Relaxed structures from a DFT study of CH2C(O)O adsorbed on Rh(211)

They can include metastable forms and reference structures, such as a clean host or a free molecule. Learned potentials proposed many of the starting structures, and made any amorphous part.

A slab (C2H2O2Rh72), relaxed in rev-vdW-DF2 with the first 36 atoms held:
78
Lattice="10.4379 0 0 -2.0876 10.227 0 0 0 25" pbc="T T F"
Rh 9.394 0.852 6
Rh 7.307 2.557 6
Rh 5.219 4.261 6
Rh 3.131 5.966 6
Rh 1.044 7.67 6
Rh -1.044 9.375 6
Rh 3.479 0 6.778
Rh 1.392 1.704 6.778
Rh -0.696 3.409 6.778
Rh 7.654 5.114 6.778
Rh 5.567 6.818 6.778
Rh 3.479 8.523 6.778
Rh 5.915 0.852 7.556
Rh 3.827 2.557 7.556
Rh 1.74 4.261 7.556
Rh -0.348 5.966 7.556
Rh 8.002 7.67 7.556
Rh 5.915 9.375 7.556
Rh 0 0 8.334
Rh 8.35 1.704 8.334
Rh 6.263 3.409 8.334
Rh 4.175 5.114 8.334
Rh 2.088 6.818 8.334
Rh 0 8.523 8.334
Rh 2.436 0.852 9.112
Rh 0.348 2.557 9.112
Rh 8.698 4.261 9.112
Rh 6.611 5.966 9.112
Rh 4.523 7.67 9.112
Rh 2.436 9.375 9.112
Rh 6.959 0 9.89
Rh 4.871 1.704 9.89
Rh 2.783 3.409 9.89
Rh 0.696 5.114 9.89
Rh -1.392 6.818 9.89
Rh 6.959 8.523 9.89
Rh 7.297 2.539 10.648
Rh 5.209 4.249 10.641
Rh 3.116 5.953 10.648
Rh 9.388 0.835 10.654
Rh 1.028 7.66 10.653
Rh -1.051 9.366 10.656
Rh 1.376 1.681 11.4
Rh 9.723 3.386 11.399
Rh 7.627 5.095 11.419
Rh 5.554 6.787 11.419
Rh 3.461 8.499 11.399
Rh 1.371 10.207 11.4
Rh 5.905 0.851 12.186
Rh 3.828 2.558 12.177
Rh 1.741 4.252 12.186
Rh -0.353 5.967 12.172
Rh 7.988 7.653 12.185
Rh 5.917 9.37 12.172
Rh 8.354 1.699 13.028
Rh 6.272 3.399 12.974
Rh 4.164 5.121 12.974
Rh 2.081 6.82 13.028
Rh -0.002 8.526 13.044
Rh -2.084 10.226 13.044
Rh 2.446 0.865 13.706
Rh 0.347 2.556 13.698
Rh 8.698 4.25 13.69
Rh 4.512 7.668 13.69
Rh 2.435 9.374 13.698
Rh 6.571 5.918 13.851
Rh 0.65 5.088 14.408
Rh 9.022 6.781 14.415
Rh 6.927 8.492 14.415
Rh 4.855 10.177 14.408
Rh 4.871 1.67 14.46
Rh 2.749 3.402 14.46
O 5.638 2.992 15.832
C 5.162 4.193 15.847
O 3.89 4.42 15.834
C 6.094 5.334 15.874
H 7.054 5.062 16.33
H 5.636 6.22 16.33

A slab (C2H2O2Rh72), relaxed in rev-vdW-DF2 with the first 36 atoms held:
78
Lattice="10.4379 0 0 -2.0876 10.227 0 0 0 25" pbc="T T F"
Rh 9.394 0.852 6
Rh 7.307 2.557 6
Rh 5.219 4.261 6
Rh 3.131 5.966 6
Rh 1.044 7.67 6
Rh -1.044 9.375 6
Rh 3.479 0 6.778
Rh 1.392 1.704 6.778
Rh -0.696 3.409 6.778
Rh 7.654 5.114 6.778
Rh 5.567 6.818 6.778
Rh 3.479 8.523 6.778
Rh 5.915 0.852 7.556
Rh 3.827 2.557 7.556
Rh 1.74 4.261 7.556
Rh -0.348 5.966 7.556
Rh 8.002 7.67 7.556
Rh 5.915 9.375 7.556
Rh 0 0 8.334
Rh 8.35 1.704 8.334
Rh 6.263 3.409 8.334
Rh 4.175 5.114 8.334
Rh 2.088 6.818 8.334
Rh 0 8.523 8.334
Rh 2.436 0.852 9.112
Rh 0.348 2.557 9.112
Rh 8.698 4.261 9.112
Rh 6.611 5.966 9.112
Rh 4.523 7.67 9.112
Rh 2.436 9.375 9.112
Rh 6.959 0 9.89
Rh 4.871 1.704 9.89
Rh 2.783 3.409 9.89
Rh 0.696 5.114 9.89
Rh -1.392 6.818 9.89
Rh 6.959 8.523 9.89
Rh 9.379 0.84 10.648
Rh 1.034 7.653 10.648
Rh -1.054 9.362 10.641
Rh 7.291 2.547 10.654
Rh 5.212 4.253 10.656
Rh 3.125 5.948 10.653
Rh 1.379 1.673 11.419
Rh 9.723 3.386 11.399
Rh 7.634 5.094 11.4
Rh 5.551 6.794 11.4
Rh 3.46 8.499 11.399
Rh 1.364 10.209 11.419
Rh 5.91 0.853 12.171
Rh 3.813 2.539 12.185
Rh 1.742 4.256 12.171
Rh -0.357 5.965 12.186
Rh 8.003 7.671 12.177
Rh 5.916 9.365 12.186
Rh 10.426 0.007 12.974
Rh 8.344 1.707 13.027
Rh 6.261 3.412 13.044
Rh 4.179 5.112 13.044
Rh 2.092 6.812 13.027
Rh 0.01 8.513 12.974
Rh 0.337 2.555 13.69
Rh 8.698 4.261 13.698
Rh 6.621 5.979 13.706
Rh 4.523 7.67 13.698
Rh 2.436 9.364 13.69
Rh 2.396 0.804 13.852
Rh 4.847 1.667 14.415
Rh 2.752 3.378 14.415
Rh 0.68 5.064 14.408
Rh 4.826 10.202 14.408
Rh 9.047 6.784 14.46
Rh 6.925 8.516 14.46
O -0.624 8.105 15.834
C -1.101 9.306 15.848
O 8.064 9.532 15.835
C 1.917 0.221 15.875
H 1.461 1.109 16.33
H 0.791 10.181 16.332

A slab (C2H2O2Rh72), relaxed in rev-vdW-DF2 with the first 36 atoms held:
78
Lattice="10.4379 0 0 -2.0876 10.227 0 0 0 25" pbc="T T F"
Rh 9.394 0.852 6
Rh 7.307 2.557 6
Rh 5.219 4.261 6
Rh 3.131 5.966 6
Rh 1.044 7.67 6
Rh -1.044 9.375 6
Rh 3.479 0 6.778
Rh 1.392 1.704 6.778
Rh -0.696 3.409 6.778
Rh 7.654 5.114 6.778
Rh 5.567 6.818 6.778
Rh 3.479 8.523 6.778
Rh 5.915 0.852 7.556
Rh 3.827 2.557 7.556
Rh 1.74 4.261 7.556
Rh -0.348 5.966 7.556
Rh 8.002 7.67 7.556
Rh 5.915 9.375 7.556
Rh 0 0 8.334
Rh 8.35 1.704 8.334
Rh 6.263 3.409 8.334
Rh 4.175 5.114 8.334
Rh 2.088 6.818 8.334
Rh 0 8.523 8.334
Rh 2.436 0.852 9.112
Rh 0.348 2.557 9.112
Rh 8.698 4.261 9.112
Rh 6.611 5.966 9.112
Rh 4.523 7.67 9.112
Rh 2.436 9.375 9.112
Rh 6.959 0 9.89
Rh 4.871 1.704 9.89
Rh 2.783 3.409 9.89
Rh 0.696 5.114 9.89
Rh -1.392 6.818 9.89
Rh 6.959 8.523 9.89
Rh 7.302 2.541 10.648
Rh 1.032 7.659 10.643
Rh 9.385 0.842 10.653
Rh 5.202 4.247 10.666
Rh 3.125 5.945 10.657
Rh -1.061 9.362 10.652
Rh 1.369 1.681 11.394
Rh 9.723 3.387 11.4
Rh 7.636 5.09 11.396
Rh 5.542 6.799 11.419
Rh 3.464 8.495 11.405
Rh 1.37 10.204 11.395
Rh 5.915 0.846 12.169
Rh 3.825 2.549 12.175
Rh 1.736 4.261 12.173
Rh -0.344 5.962 12.184
Rh 8.003 7.669 12.174
Rh 5.901 9.358 12.187
Rh 0 0.003 13.032
Rh 8.347 1.701 13.034
Rh 6.272 3.4 13.024
Rh 4.211 5.126 13.049
Rh 2.059 6.82 12.979
Rh -0.008 8.518 13.023
Rh 2.431 0.847 13.692
Rh 0.337 2.55 13.698
Rh 8.695 4.252 13.703
Rh 6.645 5.96 13.696
Rh 2.411 9.377 13.682
Rh 4.505 7.676 13.767
Rh 4.849 1.65 14.406
Rh 2.714 3.306 14.443
Rh 9.022 6.788 14.417
Rh 6.953 8.5 14.415
Rh 4.843 10.212 14.413
Rh 0.67 5.088 14.465
O 3.802 4.913 15.282
O 3.652 7.122 15.641
C 3.115 5.969 15.688
C 1.742 5.775 16.162
H 1.294 6.693 16.559
H 1.635 4.912 16.837

A slab (C2H2O2Rh72), relaxed in rev-vdW-DF2 with the first 36 atoms held:
78
Lattice="10.4379 0 0 -2.0876 10.227 0 0 0 25" pbc="T T F"
Rh 9.394 0.852 6
Rh 7.307 2.557 6
Rh 5.219 4.261 6
Rh 3.131 5.966 6
Rh 1.044 7.67 6
Rh -1.044 9.375 6
Rh 3.479 0 6.778
Rh 1.392 1.704 6.778
Rh -0.696 3.409 6.778
Rh 7.654 5.114 6.778
Rh 5.567 6.818 6.778
Rh 3.479 8.523 6.778
Rh 5.915 0.852 7.556
Rh 3.827 2.557 7.556
Rh 1.74 4.261 7.556
Rh -0.348 5.966 7.556
Rh 8.002 7.67 7.556
Rh 5.915 9.375 7.556
Rh 0 0 8.334
Rh 8.35 1.704 8.334
Rh 6.263 3.409 8.334
Rh 4.175 5.114 8.334
Rh 2.088 6.818 8.334
Rh 0 8.523 8.334
Rh 2.436 0.852 9.112
Rh 0.348 2.557 9.112
Rh 8.698 4.261 9.112
Rh 6.611 5.966 9.112
Rh 4.523 7.67 9.112
Rh 2.436 9.375 9.112
Rh 6.959 0 9.89
Rh 4.871 1.704 9.89
Rh 2.783 3.409 9.89
Rh 0.696 5.114 9.89
Rh -1.392 6.818 9.89
Rh 6.959 8.523 9.89
Rh 5.213 4.247 10.646
Rh 3.126 5.951 10.64
Rh 1.03 7.662 10.64
Rh -1.057 9.366 10.646
Rh 9.384 0.845 10.655
Rh 7.301 2.545 10.655
Rh 1.372 1.681 11.398
Rh 9.723 3.385 11.4
Rh 7.635 5.09 11.398
Rh 5.538 6.802 11.42
Rh 3.459 8.498 11.399
Rh 1.382 10.196 11.42
Rh 5.897 0.825 12.19
Rh 3.826 2.553 12.174
Rh 1.737 4.262 12.183
Rh -0.347 5.964 12.183
Rh 7.999 7.668 12.174
Rh 5.892 9.352 12.19
Rh 2.067 6.792 12.942
Rh 10.429 0.001 13.032
Rh 8.347 1.7 13.04
Rh 6.266 3.4 13.032
Rh 4.188 5.093 13.003
Rh -0.022 8.531 13.004
Rh 2.417 0.853 13.691
Rh 0.345 2.56 13.706
Rh 8.702 4.259 13.706
Rh 6.615 5.947 13.691
Rh 4.508 7.644 13.762
Rh 2.413 9.355 13.762
Rh 4.844 1.688 14.414
Rh 2.764 3.366 14.416
Rh 9.008 6.79 14.415
Rh 6.948 8.492 14.414
Rh 4.863 10.217 14.422
Rh 0.704 5.123 14.472
O 3.681 6.973 15.557
O 1.921 8.413 15.558
C 2.426 7.233 15.723
C 1.529 6.137 16.152
H 2.067 5.349 16.698
H 0.649 6.509 16.695
